Relaxed structures from a DFT study of Ge on Si's site at the stacking fault on (110) in WSi2 (I4/mmm)

They can include metastable forms and reference structures, such as a clean host or a free molecule. Learned potentials proposed many of the starting structures, and made any amorphous part.

A guest at one site (GeSi87W44), relaxed in r2SCAN:
132
Lattice="9.0289 0 0 4.4602 7.8503 0 -2.2572 0 24.9182" pbc="T T T"
Si 1.114 0.648 1.166
Si 5.628 0.648 1.166
W 3.372 1.963 1.167
W 7.887 1.963 1.167
Si 5.631 3.277 1.166
Si 10.145 3.277 1.166
Si 3.344 4.574 1.166
Si 7.858 4.574 1.166
W 5.602 5.888 1.167
W 10.117 5.888 1.167
Si 7.861 7.202 1.166
Si 12.375 7.202 1.166
W 0 0.001 3.438
W 4.515 0.001 3.437
Si 2.26 1.315 3.435
Si 6.774 1.315 3.435
Si 4.486 2.611 3.435
Si 9 2.611 3.435
W 2.231 3.926 3.438
W 6.745 3.926 3.437
Si 4.49 5.24 3.435
Si 9.004 5.241 3.435
Si 6.716 6.536 3.435
Si 11.23 6.536 3.435
Si 1.111 0.647 5.703
Si 5.626 0.647 5.702
W 3.373 1.963 5.71
W 7.888 1.964 5.711
Si 5.634 3.279 5.703
Si 10.149 3.28 5.703
Si 3.341 4.572 5.703
Si 7.856 4.572 5.703
W 5.603 5.888 5.709
W 10.117 5.889 5.71
Si 7.865 7.205 5.703
Si 12.379 7.205 5.704
W 0.001 0 7.98
W 4.515 0 7.978
Si 2.26 1.315 7.973
Si 6.775 1.313 7.974
Si 4.486 2.614 7.972
Si 9.001 2.613 7.973
W 2.231 3.927 7.978
W 6.744 3.926 7.98
Si 4.491 5.239 7.974
Si 9.005 5.237 7.972
Si 6.713 6.537 7.969
Si 11.23 6.539 7.973
Si 1.14 0.649 10.242
Si 5.658 0.648 10.242
W 3.372 1.974 10.226
W 7.888 1.962 10.227
Si 1.09 3.281 10.239
Si 5.606 3.28 10.238
Si 3.371 4.576 10.234
Si 7.888 4.566 10.24
W 5.604 5.89 10.239
W 10.118 5.889 10.23
Si 3.32 7.206 10.238
Si 7.835 7.187 10.21
Ge 3.409 0.638 12.473
Si 7.908 0.656 12.47
W 1.094 1.975 12.476
W 5.651 1.97 12.475
Si 3.34 3.305 12.465
Si 7.866 3.276 12.469
Si 5.636 4.566 12.471
Si 10.133 4.571 12.471
W 3.342 5.889 12.476
W 7.864 5.865 12.474
Si 5.553 7.196 12.478
Si 10.12 7.185 12.471
W 6.77 0 14.736
Si 0.001 1.313 14.739
Si 2.224 2.612 14.737
Si 6.745 2.614 14.739
W 4.486 3.923 14.727
W 9.002 3.925 14.739
Si 2.23 5.236 14.741
Si 6.747 5.236 14.738
Si 4.455 6.536 14.743
Si 8.971 6.534 14.737
W 6.708 7.844 14.745
Si 4.527 1.318 14.764
Si -1.147 0.646 17.011
Si 3.366 0.645 17.015
W 1.114 1.961 17.004
W 5.63 1.964 17.006
Si 3.375 3.279 17.009
Si 7.891 3.279 17.011
Si 1.082 4.57 17.01
Si 5.597 4.571 17.01
W 3.343 5.885 17.004
W 7.857 5.888 17.003
Si 5.603 7.202 17.011
Si 10.12 7.202 17.01
W 2.256 0 19.277
W 6.771 0 19.276
Si 0.001 1.315 19.279
Si 4.516 1.315 19.28
Si 2.227 2.61 19.279
Si 6.742 2.611 19.281
W 4.486 3.925 19.277
W 9.001 3.925 19.277
Si 2.231 5.24 19.279
Si 6.746 5.24 19.278
Si 4.457 6.535 19.28
Si 8.971 6.535 19.279
Si -1.144 0.648 21.548
Si 3.37 0.648 21.548
W 1.115 1.963 21.547
W 5.629 1.963 21.547
Si 3.373 3.277 21.548
Si 7.888 3.277 21.548
Si 1.086 4.573 21.548
Si 5.601 4.574 21.548
W 3.344 5.888 21.547
W 7.859 5.888 21.547
Si 5.603 7.202 21.548
Si 10.117 7.202 21.548
W 2.257 0 23.816
W 6.771 0 23.816
Si 0.001 1.314 23.816
Si 4.516 1.314 23.816
Si 2.228 2.611 23.816
Si 6.743 2.611 23.816
W 4.487 3.925 23.816
W 9.001 3.925 23.816
Si 2.231 5.24 23.816
Si 6.746 5.24 23.816
Si 4.458 6.536 23.816
Si 8.973 6.536 23.816

A guest at one site (GeSi87W44), relaxed in r2SCAN:
132
Lattice="9.0289 0 0 4.4602 7.8503 0 -2.2572 0 24.9182" pbc="T T T"
Si 1.113 0.647 1.163
Si 5.628 0.648 1.164
W 3.372 1.962 1.164
W 7.886 1.962 1.165
Si 5.631 3.277 1.163
Si 10.145 3.276 1.164
Si 3.343 4.573 1.164
Si 7.859 4.574 1.162
W 5.602 5.887 1.165
W 10.117 5.887 1.164
Si 7.861 7.202 1.164
Si 12.375 7.201 1.164
Si 2.257 1.313 3.432
Si 6.774 1.313 3.434
Si 4.483 2.609 3.429
Si 9 2.61 3.433
W 2.23 3.925 3.435
W 6.747 3.926 3.433
Si 4.489 5.241 3.434
Si 9.005 5.24 3.433
Si 6.715 6.535 3.433
Si 11.229 6.535 3.434
W 4.459 7.849 3.435
W 8.975 7.849 3.435
Si 1.111 0.646 5.701
Si 5.624 0.645 5.704
W 3.364 1.957 5.694
W 7.886 1.962 5.711
Si 5.645 3.284 5.676
Si 10.148 3.278 5.703
Si 3.339 4.57 5.704
Si 7.859 4.573 5.707
W 5.602 5.886 5.712
W 10.118 5.888 5.709
Si 7.864 7.203 5.703
Si 12.378 7.203 5.702
W 0.002 0.001 7.984
Si 2.247 1.304 7.978
Si 6.798 1.296 7.978
Ge 4.5 2.62 7.975
Si 8.999 2.619 7.977
W 2.215 3.933 7.985
W 6.764 3.937 7.984
Si 9.003 5.237 7.977
Si 4.487 5.266 7.977
Si 6.721 6.534 7.978
Si 11.227 6.536 7.978
W 8.974 7.832 7.985
Si 1.14 0.646 10.248
Si 5.653 0.646 10.246
W 7.885 1.963 10.24
Si 1.088 3.278 10.247
Si 3.369 4.571 10.245
Si 7.889 4.573 10.242
W 5.602 5.887 10.24
W 10.119 5.889 10.242
Si 3.319 7.204 10.247
Si 7.833 7.203 10.245
W 3.365 1.958 10.257
Si 5.616 3.287 10.276
Si 3.398 0.644 12.477
Si 7.912 0.647 12.475
W 1.111 1.963 12.481
W 5.63 1.961 12.483
Si 3.344 3.28 12.475
Si 7.861 3.28 12.474
Si 5.628 4.576 12.483
Si 10.142 4.571 12.474
W 3.344 5.888 12.479
W 7.858 5.887 12.479
Si 5.575 7.205 12.473
Si 10.09 7.204 12.473
W 2.257 0.001 14.731
W 6.772 0 14.732
Si 0.002 1.313 14.738
Si 4.516 1.313 14.739
Si 2.227 2.613 14.738
Si 6.742 2.613 14.739
W 4.487 3.926 14.732
W 9.002 3.926 14.732
Si 2.232 5.238 14.738
Si 6.747 5.238 14.74
Si 4.457 6.539 14.738
Si 8.972 6.538 14.738
Si -1.147 0.646 17.008
Si 3.367 0.646 17.008
W 1.114 1.962 17.001
W 5.629 1.963 17.001
Si 3.376 3.279 17.008
Si 7.891 3.279 17.008
Si 1.083 4.572 17.008
Si 5.597 4.572 17.008
W 3.345 5.887 17.001
W 7.859 5.888 17.001
Si 5.606 7.204 17.008
Si 10.121 7.204 17.008
W 2.257 0 19.274
W 6.771 0 19.274
Si 0.002 1.315 19.276
Si 4.516 1.315 19.276
Si 2.227 2.61 19.277
Si 6.742 2.61 19.277
W 4.487 3.925 19.274
W 9.001 3.925 19.274
Si 2.232 5.24 19.276
Si 6.746 5.24 19.276
Si 4.458 6.535 19.276
Si 8.972 6.535 19.277
Si -1.144 0.648 21.545
Si 3.371 0.648 21.545
W 1.115 1.962 21.544
W 5.629 1.962 21.544
Si 3.373 3.277 21.545
Si 7.888 3.277 21.545
Si 1.086 4.573 21.545
Si 5.601 4.573 21.545
W 3.345 5.887 21.544
W 7.859 5.887 21.544
Si 5.603 7.202 21.545
Si 10.118 7.202 21.545
W 2.257 0 23.814
W 6.771 0 23.813
Si 0.001 1.314 23.813
Si 4.516 1.314 23.814
Si 2.228 2.61 23.813
Si 6.743 2.61 23.814
W 4.487 3.925 23.813
W 9.002 3.925 23.814
Si 2.231 5.239 23.814
Si 6.746 5.239 23.813
Si 4.458 6.536 23.814
Si 8.973 6.536 23.813

A guest at one site (GeSi87W44), relaxed in r2SCAN:
132
Lattice="9.0289 0 0 4.4602 7.8503 0 -2.2572 0 24.9182" pbc="T T T"
Si 1.112 0.647 1.159
Si 5.628 0.648 1.163
W 3.374 1.963 1.162
W 7.886 1.963 1.164
Si 5.631 3.277 1.164
Si 10.144 3.277 1.164
Si 3.344 4.573 1.163
Si 7.857 4.573 1.164
W 5.602 5.887 1.164
W 10.115 5.887 1.164
Si 7.861 7.201 1.164
Si 12.373 7.2 1.162
W 4.513 0 3.438
Si 2.27 1.321 3.408
Si 6.773 1.315 3.434
Si 4.488 2.612 3.437
Si 8.997 2.609 3.435
W 2.23 3.924 3.438
W 6.746 3.926 3.435
Si 4.489 5.239 3.434
Si 9.004 5.24 3.433
Si 6.713 6.534 3.435
Si 11.229 6.535 3.432
W 4.452 7.845 3.421
Ge 1.124 0.654 5.707
Si 5.626 0.654 5.707
W 3.392 1.974 5.715
W 7.872 1.972 5.715
Si 5.633 3.278 5.707
Si 10.146 3.307 5.708
Si 3.348 4.567 5.708
Si 7.853 4.57 5.707
W 5.603 5.87 5.715
W 10.12 5.89 5.715
Si 7.888 7.188 5.707
Si 12.365 7.196 5.707
Si 2.27 1.318 8.006
Si 6.774 1.312 7.981
Si 4.489 2.614 7.979
Si 8.997 2.611 7.981
W 2.229 3.923 7.988
W 6.745 3.925 7.99
Si 4.49 5.237 7.982
Si 9.004 5.237 7.983
Si 6.713 6.536 7.98
Si 11.229 6.537 7.983
W 4.452 7.844 8.006
W 8.973 7.849 7.987
Si 5.655 0.646 10.247
W 3.375 1.964 10.245
W 7.886 1.963 10.243
Si 1.088 3.279 10.246
Si 5.604 3.279 10.246
Si 3.372 4.571 10.247
Si 7.885 4.571 10.246
W 5.604 5.887 10.243
W 10.116 5.887 10.242
Si 3.315 7.204 10.247
Si 7.834 7.203 10.246
Si 1.14 0.645 10.251
Si 3.398 0.646 12.474
Si 7.912 0.647 12.473
W 1.114 1.963 12.478
W 5.629 1.963 12.478
Si 3.345 3.28 12.475
Si 7.86 3.279 12.472
Si 5.628 4.571 12.473
Si 10.142 4.572 12.473
W 3.344 5.888 12.477
W 7.859 5.888 12.478
Si 5.576 7.204 12.474
Si 10.09 7.204 12.473
W 2.257 0.001 14.73
W 6.772 0.001 14.73
Si 0.002 1.313 14.737
Si 4.516 1.313 14.737
Si 2.227 2.613 14.737
Si 6.742 2.613 14.737
W 4.487 3.926 14.73
W 9.002 3.926 14.73
Si 2.232 5.238 14.737
Si 6.746 5.238 14.737
Si 4.457 6.538 14.737
Si 8.972 6.539 14.737
Si -1.147 0.646 17.006
Si 3.367 0.646 17.007
W 1.114 1.962 16.999
W 5.629 1.962 16.999
Si 3.376 3.279 17.006
Si 7.891 3.279 17.006
Si 1.083 4.572 17.006
Si 5.598 4.572 17.007
W 3.345 5.888 16.999
W 7.859 5.888 16.999
Si 5.606 7.204 17.006
Si 10.121 7.204 17.006
W 2.257 0 19.272
W 6.771 0 19.272
Si 0.002 1.315 19.275
Si 4.516 1.315 19.275
Si 2.228 2.61 19.275
Si 6.742 2.61 19.275
W 4.487 3.925 19.272
W 9.001 3.925 19.272
Si 2.232 5.24 19.275
Si 6.747 5.24 19.275
Si 4.458 6.535 19.275
Si 8.972 6.535 19.275
Si -1.144 0.648 21.544
Si 3.371 0.648 21.544
W 1.115 1.962 21.542
W 5.63 1.962 21.543
Si 3.374 3.277 21.543
Si 7.888 3.277 21.544
Si 1.087 4.573 21.544
Si 5.601 4.573 21.544
W 3.345 5.888 21.543
W 7.859 5.887 21.543
Si 5.603 7.202 21.544
Si 10.118 7.202 21.544
W 2.257 0 23.813
W 6.771 0 23.812
Si 0.001 1.314 23.812
Si 4.516 1.314 23.813
Si 2.229 2.611 23.81
Si 6.743 2.611 23.812
W 4.487 3.925 23.812
W 9.002 3.925 23.813
Si 2.231 5.239 23.813
Si 6.745 5.239 23.813
Si 4.458 6.535 23.812
Si 8.973 6.535 23.812

A guest at one site (GeSi87W44), relaxed in r2SCAN:
132
Lattice="9.0289 0 0 4.4602 7.8503 0 -2.2572 0 24.9182" pbc="T T T"
Ge 1.127 0.655 1.167
Si 5.628 0.655 1.167
W 3.392 1.974 1.168
W 7.871 1.972 1.168
Si 5.63 3.276 1.167
Si 10.143 3.305 1.167
Si 3.35 4.569 1.167
Si 7.855 4.571 1.167
W 5.603 5.87 1.168
W 10.119 5.889 1.168
Si 7.884 7.186 1.167
Si 12.361 7.194 1.167
W 4.513 0 3.442
Si 6.773 1.315 3.441
Si 4.488 2.612 3.438
Si 8.997 2.609 3.44
W 2.229 3.924 3.442
W 6.745 3.926 3.445
Si 4.489 5.24 3.441
Si 9.004 5.24 3.442
Si 6.713 6.534 3.44
Si 11.229 6.535 3.443
Si 2.27 1.321 3.466
W 4.452 7.845 3.459
Si 1.109 0.645 5.715
Si 5.625 0.646 5.711
W 3.374 1.964 5.721
W 7.886 1.963 5.719
Si 5.634 3.279 5.711
Si 10.147 3.279 5.71
Si 3.341 4.571 5.711
Si 7.854 4.571 5.71
W 5.603 5.887 5.719
W 10.116 5.887 5.718
Si 7.864 7.203 5.71
Si 12.376 7.202 5.712
W 4.514 -0.001 7.988
Si 2.26 1.312 7.982
Si 6.774 1.312 7.981
Si 4.486 2.613 7.983
Si 8.999 2.612 7.981
W 2.229 3.924 7.988
W 6.744 3.925 7.989
Si 4.49 5.237 7.981
Si 9.004 5.237 7.981
Si 6.715 6.537 7.981
Si 11.229 6.537 7.981
W 4.459 7.849 7.989
Si 1.141 0.646 10.245
Si 5.656 0.646 10.245
W 3.373 1.963 10.24
W 7.887 1.963 10.24
Si 1.089 3.279 10.244
Si 5.603 3.279 10.245
Si 3.371 4.571 10.245
Si 7.886 4.571 10.245
W 5.603 5.888 10.24
W 10.117 5.888 10.24
Si 3.319 7.204 10.244
Si 7.833 7.204 10.244
Si 3.398 0.647 12.471
Si 7.912 0.647 12.471
W 1.114 1.963 12.475
W 5.629 1.963 12.475
Si 3.345 3.279 12.471
Si 7.86 3.279 12.471
Si 5.628 4.572 12.471
Si 10.142 4.572 12.471
W 3.344 5.888 12.475
W 7.859 5.888 12.475
Si 5.576 7.204 12.471
Si 10.09 7.204 12.471
W 2.257 0.001 14.727
W 6.772 0.001 14.727
Si 0.002 1.313 14.734
Si 4.516 1.313 14.734
Si 2.227 2.613 14.734
Si 6.742 2.613 14.734
W 4.488 3.926 14.727
W 9.002 3.926 14.727
Si 2.232 5.238 14.734
Si 6.746 5.238 14.734
Si 4.457 6.538 14.734
Si 8.972 6.538 14.734
Si -1.147 0.646 17.004
Si 3.368 0.646 17.004
W 1.115 1.962 16.996
W 5.629 1.962 16.997
Si 3.377 3.279 17.004
Si 7.891 3.279 17.004
Si 1.083 4.572 17.004
Si 5.598 4.572 17.004
W 3.345 5.888 16.997
W 7.859 5.887 16.997
Si 5.606 7.204 17.004
Si 10.121 7.204 17.004
W 2.257 0 19.27
W 6.771 -0.001 19.269
Si 0.002 1.315 19.272
Si 4.517 1.315 19.273
Si 2.229 2.61 19.27
Si 6.742 2.61 19.273
W 4.487 3.925 19.269
W 9.002 3.925 19.27
Si 2.232 5.24 19.273
Si 6.746 5.24 19.273
Si 4.458 6.535 19.273
Si 8.972 6.535 19.272
Si -1.145 0.647 21.538
Si 3.371 0.648 21.542
W 1.117 1.963 21.538
W 5.629 1.963 21.54
Si 3.374 3.277 21.542
Si 7.887 3.277 21.542
Si 1.087 4.573 21.542
Si 5.6 4.573 21.543
W 3.345 5.887 21.54
W 7.859 5.887 21.541
Si 5.604 7.201 21.542
Si 10.116 7.2 21.541
W 2.256 0 23.813
Si 0.012 1.32 23.787
Si 4.515 1.314 23.812
Si 2.232 2.612 23.815
Si 6.741 2.609 23.813
W 4.488 3.925 23.81
W 9.001 3.924 23.813
Si 2.231 5.239 23.812
Si 6.746 5.239 23.811
Si 4.457 6.534 23.813
Si 8.973 6.535 23.81
W 11.223 7.845 23.796

A guest at one site (GeSi87W44), relaxed in r2SCAN:
132
Lattice="9.0289 0 0 4.4602 7.8503 0 -2.2572 0 24.9182" pbc="T T T"
Si 1.113 0.648 1.172
Si 5.626 0.647 1.169
W 3.363 1.958 1.187
W 7.885 1.962 1.171
Si 5.641 3.283 1.196
Si 10.144 3.277 1.171
Si 3.341 4.572 1.169
Si 7.861 4.575 1.168
W 5.602 5.887 1.171
W 10.117 5.888 1.174
Si 7.86 7.201 1.171
Si 12.375 7.202 1.172
W -0.001 -0.001 3.444
W 4.514 -0.001 3.444
Si 2.257 1.313 3.442
Si 6.774 1.314 3.441
Si 4.483 2.609 3.446
Si 8.999 2.61 3.442
W 2.229 3.926 3.444
W 6.746 3.926 3.446
Si 4.488 5.241 3.441
Si 9.004 5.24 3.441
Si 6.715 6.535 3.442
Si 11.229 6.535 3.441
Si 1.11 0.646 5.711
Si 5.625 0.646 5.71
W 3.372 1.962 5.718
W 7.887 1.963 5.717
Si 5.634 3.279 5.711
Si 10.148 3.279 5.71
Si 3.34 4.571 5.71
Si 7.856 4.572 5.712
W 5.602 5.888 5.717
W 10.117 5.888 5.718
Si 7.864 7.204 5.71
Si 12.378 7.204 5.71
W 4.514 -0.001 7.987
Si 2.259 1.312 7.98
Si 6.774 1.312 7.98
Si 4.485 2.612 7.98
Si 8.999 2.612 7.98
W 2.229 3.924 7.987
W 6.744 3.924 7.987
Si 4.49 5.237 7.98
Si 9.004 5.237 7.98
Si 6.715 6.538 7.98
Si 11.229 6.537 7.98
W 4.459 7.85 7.987
Si 1.141 0.646 10.243
Si 5.656 0.646 10.243
W 3.373 1.963 10.239
W 7.887 1.963 10.239
Si 1.089 3.279 10.243
Si 5.603 3.279 10.243
Si 3.371 4.571 10.243
Si 7.886 4.571 10.244
W 5.603 5.888 10.239
W 10.117 5.888 10.239
Si 3.319 7.204 10.243
Si 7.833 7.204 10.243
Si 3.398 0.647 12.47
Si 7.912 0.647 12.47
W 1.114 1.963 12.474
W 5.628 1.963 12.474
Si 3.345 3.279 12.469
Si 7.86 3.279 12.469
Si 5.628 4.572 12.47
Si 10.142 4.572 12.47
W 3.344 5.888 12.474
W 7.859 5.888 12.474
Si 5.576 7.204 12.469
Si 10.09 7.204 12.469
W 2.257 0.001 14.726
W 6.772 0.001 14.726
Si 0.002 1.313 14.733
Si 4.516 1.313 14.733
Si 2.227 2.613 14.733
Si 6.742 2.613 14.733
W 4.488 3.926 14.725
W 9.002 3.926 14.726
Si 2.232 5.238 14.733
Si 6.747 5.238 14.733
Si 4.457 6.539 14.733
Si 8.972 6.538 14.733
Si -1.147 0.646 17.002
Si 3.368 0.646 17.003
W 1.114 1.962 16.995
W 5.629 1.962 16.996
Si 3.376 3.279 17.002
Si 7.891 3.279 17.003
Si 1.083 4.572 17.003
Si 5.599 4.572 17.001
W 3.345 5.887 16.996
W 7.859 5.888 16.995
Si 5.606 7.204 17.003
Si 10.121 7.204 17.003
Si 0 1.313 19.27
Si 4.517 1.313 19.272
Si 2.226 2.609 19.268
Si 6.742 2.61 19.272
W 4.489 3.926 19.266
W 9.001 3.925 19.268
Si 2.232 5.241 19.272
Si 6.747 5.24 19.272
Si 4.458 6.535 19.272
Si 8.972 6.535 19.273
W 6.717 7.849 19.268
W 11.231 7.849 19.269
Si -1.144 0.648 21.541
Si 3.369 0.647 21.543
W 1.107 1.957 21.525
W 5.629 1.962 21.542
Si 3.384 3.283 21.517
Si 7.888 3.277 21.542
Si 1.085 4.572 21.543
Si 5.605 4.575 21.545
W 3.345 5.887 21.542
W 7.861 5.888 21.539
Si 5.603 7.201 21.542
Si 10.118 7.202 21.541
W 6.774 0.001 23.816
Si -0.012 1.306 23.816
Si 4.539 1.298 23.816
Ge 2.242 2.618 23.815
Si 6.743 2.618 23.815
W 4.507 3.936 23.816
W 8.987 3.934 23.816
Si 6.745 5.239 23.816
Si 2.229 5.268 23.816
Si 4.465 6.532 23.815
Si 8.97 6.534 23.815
W 6.718 7.832 23.815
